Relaxed structures: Cmcm YGe(010) on P-3m1 PtTe2(0001)

5 cells of YGe(010) on 6 of PtTe2(0001), with [001] along [11-20]; the film is strained by +2.5% and −1.8% in the plane and +0.1% along its normal. The learned potential PET-MAD placed the film on the substrate, for up to three pairs of terminations. DFT then relaxed up to 6 Å on each side of the interface, with the rest of the substrate held and the rest of the film rigid, and the same atoms of each slab alone.

The interface (30 Ge, 18 Pt, 36 Te and 30 Y atoms), relaxed in r2SCAN+rVV10:
114
Lattice="4.0424 0 0 0 21.0051 0 0 0 43.2" pbc="T T F"
Te 2.017 1.163 6.758
Te 4.038 4.663 6.758
Te 2.017 8.164 6.758
Te 4.038 11.665 6.758
Te 2.017 15.166 6.758
Te 4.038 18.667 6.758
Pt 2.018 3.496 8.14
Pt 4.039 6.997 8.14
Pt 2.018 10.498 8.14
Pt 4.039 13.999 8.14
Pt 2.018 17.5 8.14
Pt 4.039 21 8.14
Te 4.038 2.33 9.499
Te 2.017 5.831 9.499
Te 4.038 9.332 9.499
Te 2.017 12.832 9.499
Te 4.038 16.333 9.499
Te 2.017 19.834 9.499
Te 2.021 1.167 12.149
Te 0 4.668 12.149
Te 2.021 8.169 12.149
Te 0 11.669 12.149
Te 2.021 15.17 12.149
Te 0 18.671 12.149
Pt 0 0 13.511
Pt 2.021 3.501 13.511
Pt 0 7.002 13.511
Pt 2.021 10.503 13.511
Pt 0 14.003 13.511
Pt 2.021 17.504 13.511
Te 0 2.334 14.874
Te 2.021 5.835 14.874
Te 0 9.336 14.874
Te 2.021 12.836 14.874
Te 0 16.337 14.874
Te 2.021 19.838 14.874
Te 2.024 1.185 17.349
Te 0.002 4.618 17.306
Te 2.024 8.185 17.329
Te 0.001 11.623 17.35
Te 0.003 18.66 17.432
Te 2.022 15.245 17.587
Pt 0.002 6.979 18.642
Pt 0.003 0.009 18.699
Pt 2.024 3.498 18.687
Pt 2.023 10.489 18.737
Pt 0.001 13.958 18.786
Pt 2.024 17.619 18.864
Te 2.023 5.823 19.993
Te 2.022 12.802 20.117
Te 0.004 2.208 20.23
Te 0.004 9.221 20.213
Te 2.025 20.049 20.217
Te 4.039 16.525 20.509
Y 2.03 9.793 22.608
Y 2.029 18.041 22.573
Y 2.03 1.351 22.67
Y 2.031 5.557 22.947
Y 2.033 14.001 22.851
Ge 0.01 11.875 23.433
Ge 0.008 20.214 23.416
Ge 0.009 3.454 23.495
Ge 0.009 7.673 23.452
Ge 0.013 16.029 23.577
Ge 2.031 7.663 25.244
Ge 2.031 11.841 25.195
Ge 2.03 20.233 25.156
Ge 2.031 3.434 25.27
Ge 2.032 16.032 25.324
Y 0.009 1.324 25.794
Y 0.01 9.755 25.795
Y 0.01 18.147 25.792
Y 0.01 5.556 25.863
Y 0.01 13.925 25.86
Y 2.031 3.44 28.205
Y 2.031 7.641 28.205
Y 2.031 11.842 28.205
Y 2.031 16.043 28.205
Y 2.031 20.244 28.205
Ge 0.01 1.339 28.781
Ge 0.01 5.54 28.781
Ge 0.01 9.741 28.781
Ge 0.01 13.942 28.781
Ge 0.01 18.143 28.781
Ge 2.031 1.339 30.592
Ge 2.031 5.54 30.592
Ge 2.031 9.741 30.592
Ge 2.031 13.942 30.592
Ge 2.031 18.143 30.592
Y 0.01 3.44 31.168
Y 0.01 7.641 31.168
Y 0.01 11.842 31.168
Y 0.01 16.043 31.168
Y 0.01 20.244 31.168
Y 2.028 1.339 33.553
Y 2.028 5.54 33.553
Y 2.028 9.741 33.553
Y 2.028 13.943 33.553
Y 2.028 18.143 33.553
Ge 0.006 3.441 34.126
Ge 0.006 7.642 34.126
Ge 0.006 11.843 34.126
Ge 0.006 16.044 34.126
Ge 0.006 20.245 34.126
Ge 2.022 3.442 35.998
Ge 2.022 7.643 35.998
Ge 2.022 11.844 35.998
Ge 2.022 16.045 35.998
Ge 2.022 20.246 35.998
Y 0.001 1.343 36.429
Y 0.001 5.544 36.429
Y 0.001 9.745 36.429
Y 0.001 13.946 36.429
Y 0.001 18.147 36.429

The strained slab of Cmcm YGe(010) alone (30 Ge and 30 Y atoms), relaxed in r2SCAN+rVV10:
60
Lattice="4.0424 0 0 0 21.0051 0 0 0 26.88" pbc="T T F"
Y 2.03 1.341 6.711
Y 2.03 5.542 6.711
Y 2.03 9.743 6.711
Y 2.03 13.944 6.711
Y 2.03 18.145 6.711
Ge 0.009 3.442 7.082
Ge 0.009 7.643 7.082
Ge 0.009 11.844 7.082
Ge 0.009 16.045 7.082
Ge 0.009 20.246 7.082
Ge 2.031 3.441 9.038
Ge 2.031 7.642 9.038
Ge 2.031 11.843 9.038
Ge 2.031 16.044 9.038
Ge 2.031 20.245 9.038
Y 0.01 1.341 9.566
Y 0.01 5.542 9.566
Y 0.01 9.743 9.566
Y 0.01 13.944 9.566
Y 0.01 18.145 9.566
Y 2.032 3.441 11.958
Y 2.032 7.642 11.958
Y 2.032 11.843 11.958
Y 2.032 16.044 11.958
Y 2.032 20.245 11.958
Ge 0.01 1.34 12.534
Ge 0.011 5.541 12.534
Ge 0.011 9.742 12.534
Ge 0.011 13.943 12.534
Ge 0.01 18.144 12.534
Ge 2.032 1.34 14.346
Ge 2.032 5.541 14.346
Ge 2.032 9.742 14.346
Ge 2.032 13.943 14.346
Ge 2.032 18.144 14.346
Y 0.011 3.441 14.921
Y 0.011 7.642 14.921
Y 0.011 11.843 14.921
Y 0.011 16.044 14.921
Y 0.011 20.245 14.921
Y 2.028 1.341 17.306
Y 2.028 5.542 17.306
Y 2.028 9.743 17.306
Y 2.028 13.944 17.306
Y 2.028 18.145 17.306
Ge 0.007 3.442 17.879
Ge 0.007 7.643 17.879
Ge 0.007 11.844 17.879
Ge 0.007 16.045 17.879
Ge 0.007 20.246 17.879
Ge 2.022 3.444 19.751
Ge 2.022 7.645 19.751
Ge 2.022 11.846 19.751
Ge 2.022 16.047 19.751
Ge 2.022 20.248 19.751
Y 0.001 1.344 20.182
Y 0.001 5.545 20.182
Y 0.001 9.746 20.182
Y 0.001 13.947 20.182
Y 0.001 18.148 20.182

The interface (30 Ge, 18 Pt, 36 Te and 30 Y atoms), relaxed in r2SCAN+rVV10:
114
Lattice="4.0424 0 0 0 21.0051 0 0 0 43.2" pbc="T T F"
Te 2.017 1.163 6.656
Te 4.038 4.663 6.656
Te 2.017 8.164 6.656
Te 4.038 11.665 6.656
Te 2.017 15.166 6.656
Te 4.038 18.667 6.656
Pt 2.018 3.496 8.039
Pt 4.039 6.997 8.039
Pt 2.018 10.498 8.039
Pt 4.039 13.999 8.039
Pt 2.018 17.5 8.039
Pt 4.039 21 8.039
Te 4.038 2.33 9.397
Te 2.017 5.831 9.397
Te 4.038 9.332 9.397
Te 2.017 12.832 9.397
Te 4.038 16.333 9.397
Te 2.017 19.834 9.397
Te 2.021 1.167 12.047
Te 0 4.668 12.047
Te 2.021 8.169 12.047
Te 0 11.669 12.047
Te 2.021 15.17 12.047
Te 0 18.671 12.047
Pt 0 0 13.409
Pt 2.021 3.501 13.409
Pt 0 7.002 13.409
Pt 2.021 10.503 13.409
Pt 0 14.003 13.409
Pt 2.021 17.504 13.409
Te 0 2.334 14.772
Te 2.021 5.835 14.772
Te 0 9.336 14.772
Te 2.021 12.836 14.772
Te 0 16.337 14.772
Te 2.021 19.838 14.772
Te 0.014 4.636 17.228
Te 1.992 1.157 17.293
Te 1.998 8.21 17.336
Te 2.001 15.191 17.313
Te 0.032 11.604 17.374
Te 0.023 18.621 17.423
Pt 2.03 3.517 18.589
Pt 4.028 6.968 18.607
Pt 0.004 13.942 18.635
Pt 4.029 20.995 18.621
Pt 2.02 10.482 18.758
Pt 2.037 17.511 18.809
Te 2.013 5.803 19.936
Te 0.036 2.328 20.119
Te 2.054 12.814 20.074
Te 4.039 16.261 20.11
Te 2.042 20.038 20.206
Te 3.972 9.157 20.253
Ge 3.775 3.503 22.631
Ge 3.796 7.592 22.636
Ge 3.822 11.818 22.582
Ge 3.8 20.199 22.594
Y 1.802 9.731 22.707
Ge 3.772 15.934 22.7
Y 1.767 18.074 22.685
Y 1.767 1.341 22.779
Y 1.766 5.55 22.933
Y 1.775 13.857 22.922
Y 3.801 3.395 25.419
Y 3.798 7.666 25.426
Y 3.798 11.825 25.408
Y 3.805 16.047 25.448
Y 3.788 20.213 25.401
Ge 1.77 1.301 25.946
Ge 1.779 18.124 25.938
Ge 1.781 5.536 25.995
Ge 1.776 9.747 25.967
Ge 1.781 13.932 25.98
Ge 3.799 1.324 27.797
Ge 3.799 5.525 27.797
Ge 3.799 9.726 27.797
Ge 3.799 13.927 27.797
Ge 3.799 18.128 27.797
Y 1.778 3.425 28.373
Y 1.778 7.626 28.373
Y 1.778 11.827 28.373
Y 1.778 16.028 28.373
Y 1.778 20.229 28.373
Y 3.799 1.324 30.761
Y 3.799 5.525 30.761
Y 3.799 9.726 30.761
Y 3.799 13.927 30.761
Y 3.799 18.128 30.761
Ge 1.778 3.425 31.336
Ge 1.778 7.626 31.336
Ge 1.778 11.827 31.336
Ge 1.778 16.028 31.336
Ge 1.778 20.229 31.336
Ge 3.797 3.424 33.1
Ge 3.797 7.625 33.1
Ge 3.797 11.826 33.1
Ge 3.797 16.027 33.1
Ge 3.797 20.228 33.1
Y 1.776 1.321 33.73
Y 1.776 5.522 33.73
Y 1.776 9.723 33.73
Y 1.776 13.924 33.73
Y 1.776 18.125 33.73
Y 3.791 3.423 36.324
Y 3.791 7.624 36.324
Y 3.791 11.825 36.324
Y 3.791 16.026 36.324
Y 3.791 20.227 36.324
Ge 1.77 1.322 36.541
Ge 1.77 5.523 36.541
Ge 1.77 9.724 36.541
Ge 1.77 13.925 36.541
Ge 1.77 18.126 36.541

The strained slab of Cmcm YGe(010) alone (30 Ge and 30 Y atoms), relaxed in r2SCAN+rVV10:
60
Lattice="4.0424 0 0 0 21.0051 0 0 0 28" pbc="T T F"
Ge 3.803 3.427 7.011
Ge 3.803 7.628 7.011
Ge 3.803 11.829 7.011
Ge 3.803 16.03 7.011
Ge 3.803 20.231 7.011
Y 1.782 1.326 7.211
Y 1.782 5.527 7.211
Y 1.782 9.728 7.211
Y 1.782 13.929 7.211
Y 1.782 18.13 7.211
Y 3.805 3.427 9.816
Y 3.805 7.628 9.816
Y 3.805 11.829 9.816
Y 3.805 16.03 9.816
Y 3.805 20.231 9.816
Ge 1.784 1.326 10.444
Ge 1.784 5.527 10.444
Ge 1.784 9.728 10.444
Ge 1.784 13.929 10.444
Ge 1.784 18.13 10.444
Ge 3.805 1.327 12.234
Ge 3.805 5.528 12.234
Ge 3.805 9.729 12.234
Ge 3.805 13.93 12.234
Ge 3.805 18.131 12.234
Y 1.784 3.427 12.81
Y 1.784 7.628 12.81
Y 1.784 11.829 12.81
Y 1.784 16.03 12.81
Y 1.784 20.231 12.81
Y 3.805 1.327 15.198
Y 3.805 5.528 15.198
Y 3.805 9.729 15.198
Y 3.805 13.93 15.198
Y 3.805 18.131 15.198
Ge 1.784 3.427 15.773
Ge 1.784 7.628 15.773
Ge 1.784 11.829 15.773
Ge 1.784 16.03 15.773
Ge 1.784 20.231 15.773
Ge 3.804 3.426 17.538
Ge 3.804 7.627 17.538
Ge 3.804 11.828 17.538
Ge 3.804 16.029 17.538
Ge 3.804 20.23 17.538
Y 1.782 1.324 18.167
Y 1.782 5.525 18.167
Y 1.782 9.726 18.167
Y 1.782 13.927 18.167
Y 1.782 18.128 18.167
Y 3.797 3.425 20.761
Y 3.797 7.626 20.761
Y 3.797 11.827 20.761
Y 3.797 16.028 20.761
Y 3.797 20.229 20.761
Ge 1.776 1.324 20.978
Ge 1.776 5.525 20.978
Ge 1.776 9.726 20.978
Ge 1.776 13.927 20.978
Ge 1.776 18.128 20.978
